Relaxed structures: AgAlSiSe4

A uniaxial stress strained AgAlSiSe4 along [001]. Positive strain is tensile. Indices refer to the conventional cell of the ordered crystal (I-4). The atoms and the rest of the lattice relaxed, so that the only stress is the imposed one.

AgAlSiSe4 (I-4), relaxed in MS-B86bl (VASP):
{"group": "I-4", "cell": {"a": 5.861, "c": 10.374}, "sites": [["Ag", "2a", 0, 0, 0], ["Al", "2d", 0, 0.5, 0.75], ["Se", "8g", 0.222, 0.2244, 0.3677], ["Si", "2b", 0, 0, 0.5]]}

AgAlSiSe4 (I-4), -2% uniaxial strain along [001], relaxed in r2SCAN (our DFT code):
{"group": "I-4", "cell": {"a": 5.872, "c": 10.023}, "sites": [["Ag", "2a", 0, 0, 0], ["Al", "2d", 0, 0.5, 0.75], ["Se", "8g", 0.2197, 0.2251, 0.3652], ["Si", "2b", 0, 0, 0.5]]}

AgAlSiSe4 (I-4), -2% uniaxial strain along [001], relaxed in PBEsol (our DFT code):
{"group": "I-4", "cell": {"a": 5.723, "c": 10.098}, "sites": [["Ag", "2a", 0, 0, 0], ["Al", "2d", 0, 0.5, 0.75], ["Se", "8g", 0.2145, 0.2376, 0.3632], ["Si", "2b", 0, 0, 0.5]]}

AgAlSiSe4 (I-4), -2% uniaxial strain along [001], relaxed in MS-B86bl (VASP):
{"group": "I-4", "cell": {"a": 5.911, "c": 10.166}, "sites": [["Ag", "2a", 0, 0, 0], ["Al", "2d", 0, 0.5, 0.75], ["Se", "8g", 0.2222, 0.2234, 0.367], ["Si", "2b", 0, 0, 0.5]]}

AgAlSiSe4 (I-4), -1% uniaxial strain along [001], relaxed in r2SCAN (our DFT code):
{"group": "I-4", "cell": {"a": 5.846, "c": 10.125}, "sites": [["Ag", "2a", 0, 0, 0], ["Al", "2d", 0, 0.5, 0.75], ["Se", "8g", 0.2195, 0.2257, 0.3655], ["Si", "2b", 0, 0, 0.5]]}

AgAlSiSe4 (I-4), -1% uniaxial strain along [001], relaxed in PBEsol (our DFT code):
{"group": "I-4", "cell": {"a": 5.699, "c": 10.201}, "sites": [["Ag", "2a", 0, 0, 0], ["Al", "2d", 0, 0.5, 0.75], ["Se", "8g", 0.2143, 0.2381, 0.3636], ["Si", "2b", 0, 0, 0.5]]}

AgAlSiSe4 (I-4), -1% uniaxial strain along [001], relaxed in MS-B86bl (VASP):
{"group": "I-4", "cell": {"a": 5.886, "c": 10.27}, "sites": [["Ag", "2a", 0, 0, 0], ["Al", "2d", 0, 0.5, 0.75], ["Se", "8g", 0.2221, 0.2239, 0.3673], ["Si", "2b", 0, 0, 0.5]]}

AgAlSiSe4 (I-4), +1% uniaxial strain along [001], relaxed in r2SCAN (our DFT code):
{"group": "I-4", "cell": {"a": 5.797, "c": 10.33}, "sites": [["Ag", "2a", 0, 0, 0], ["Al", "2d", 0, 0.5, 0.75], ["Se", "8g", 0.2192, 0.2266, 0.3662], ["Si", "2b", 0, 0, 0.5]]}

AgAlSiSe4 (I-4), +1% uniaxial strain along [001], relaxed in PBEsol (our DFT code):
{"group": "I-4", "cell": {"a": 5.653, "c": 10.408}, "sites": [["Ag", "2a", 0, 0, 0], ["Al", "2d", 0, 0.5, 0.75], ["Se", "8g", 0.214, 0.2389, 0.3643], ["Si", "2b", 0, 0, 0.5]]}

AgAlSiSe4 (I-4), +1% uniaxial strain along [001], relaxed in MS-B86bl (VASP):
{"group": "I-4", "cell": {"a": 5.837, "c": 10.477}, "sites": [["Ag", "2a", 0, 0, 0], ["Al", "2d", 0, 0.5, 0.75], ["Se", "8g", 0.2219, 0.2248, 0.368], ["Si", "2b", 0, 0, 0.5]]}

AgAlSiSe4 (I-4), +2% uniaxial strain along [001], relaxed in r2SCAN (our DFT code):
{"group": "I-4", "cell": {"a": 5.774, "c": 10.432}, "sites": [["Ag", "2a", 0, 0, 0], ["Al", "2d", 0, 0.5, 0.75], ["Se", "8g", 0.2191, 0.2271, 0.3665], ["Si", "2b", 0, 0, 0.5]]}

AgAlSiSe4 (I-4), +2% uniaxial strain along [001], relaxed in PBEsol (our DFT code):
{"group": "I-4", "cell": {"a": 5.631, "c": 10.511}, "sites": [["Ag", "2a", 0, 0, 0], ["Al", "2d", 0, 0.5, 0.75], ["Se", "8g", 0.2139, 0.2392, 0.3647], ["Si", "2b", 0, 0, 0.5]]}

AgAlSiSe4 (I-4), +2% uniaxial strain along [001], relaxed in MS-B86bl (VASP):
{"group": "I-4", "cell": {"a": 5.814, "c": 10.581}, "sites": [["Ag", "2a", 0, 0, 0], ["Al", "2d", 0, 0.5, 0.75], ["Se", "8g", 0.2218, 0.2251, 0.3684], ["Si", "2b", 0, 0, 0.5]]}

AgAlSiSe4 (I-4), +2% uniaxial strain along [001], other dimensions held, relaxed in r2SCAN (our DFT code):
{"group": "I-4", "cell": {"a": 5.822, "c": 10.432}, "sites": [["Ag", "2a", 0, 0, 0], ["Al", "2d", 0, 0.5, 0.75], ["Se", "8g", 0.2207, 0.2244, 0.3672], ["Si", "2b", 0, 0, 0.5]]}

AgAlSiSe4 (I-4), +2% uniaxial strain along [001], other dimensions held, relaxed in PBEsol (our DFT code):
{"group": "I-4", "cell": {"a": 5.676, "c": 10.511}, "sites": [["Ag", "2a", 0, 0, 0], ["Al", "2d", 0, 0.5, 0.75], ["Se", "8g", 0.2157, 0.2367, 0.3654], ["Si", "2b", 0, 0, 0.5]]}

AgAlSiSe4 (I-4), +2% uniaxial strain along [001], other dimensions held, relaxed in MS-B86bl (VASP):
{"group": "I-4", "cell": {"a": 5.861, "c": 10.581}, "sites": [["Ag", "2a", 0, 0, 0], ["Al", "2d", 0, 0.5, 0.75], ["Se", "8g", 0.2225, 0.7766, 0.6309], ["Si", "2b", 0, 0, 0.5]]}
